Crystal record: Ta3Mo3Ge2Si (P-62m)

Ta3Mo3Ge2Si was derived from Ti3Mo3Ge2Si (P-62m; itself a constructed crystal) by replacing Ti by Ta.

How was it computed?
r2SCAN: meta-GGA DFT (our DFT code), gave the structure
HSE06: hybrid DFT (our DFT code), relaxed for itself

Computing times, on virtual CPUs of a shared AMD EPYC server
Method | k-points | One run
r2SCAN (our DFT code) | 6×6×11 | 60 s on 1 CPU
MS-PBEl (VASP) | 6×6×11 | not given
r2SCAN+SOC (our DFT code) | 6×6×11 | 1.8 min on 2 CPUs
HSE06 (our DFT code) | 6×6×10 | 61 s on 8 CPUs
HSE12s (our DFT code) | 6×6×10 | 70 s on 8 CPUs
One run is the wall time to compute the 9-atom cell from scratch, at fixed geometry with those k-points, plus any analysis of its bands, orbitals and charges, which differs between methods.

The resistivity is only the part that phonons cause in a perfect, ordered crystal, by the Boltzmann equation with harmonic phonons and no thermal expansion. In tests, half of 74 compounds measured 1.1 to 2 times r2SCAN's value, or 1.2 to 2.1 times PBEsol's, in part from their defects. A quarter measured more, carbides often several times as much, and a few about a third less than was computed. Spin-orbit coupling is left out, and can matter with Ta: in tests with Ta, W, Re, Ir and Pt, leaving it out put the resistivity 4 to 36% low. The mean over directions is the inverse of the mean conductivity, and is near a polycrystal's value. HSE06 tends to make a metal's bands too wide and its moments too large, so a GGA is often nearer to measurement.

What does the calculation predict?
Property | Method and value
Formation energy (eV/atom) | r2SCAN gives −0.442, HSE06 gives −0.508
Volume per atom (Å³) | r2SCAN gives 15.61, HSE06 gives 15.49
Resistivity from phonons at 300 K (mean over directions), in μΩ cm | r2SCAN gives 57

It has no band gap in r2SCAN, and the states at the Fermi level are mainly Mo d and Ta d. It has none in HSE06 or HSE12s either.

What is known of its stability?
At 0 K, r2SCAN finds no imaginary vibration in a supercell of 144 atoms, though the machine-learned potential SevenNet-0 finds it unstable, with imaginary vibration in a supercell of 36 atoms (down to 34i cm⁻¹).

Where are the atoms?
The crystal is hexagonal (P-62m). Its primitive cell in extended XYZ format, in Å:
9
Lattice="6.9944 0 0 -3.4972 6.0573 0 0 0 3.3167" pbc="T T T"
Si 0 0 0
Ta 2.773 0 0
Ta 2.111 3.656 0
Ta -1.386 2.401 0
Ge 0 4.038 1.658
Ge 3.497 2.019 1.658
Mo 5.198 0 1.658
Mo 0.898 1.556 1.658
Mo -2.599 4.502 1.658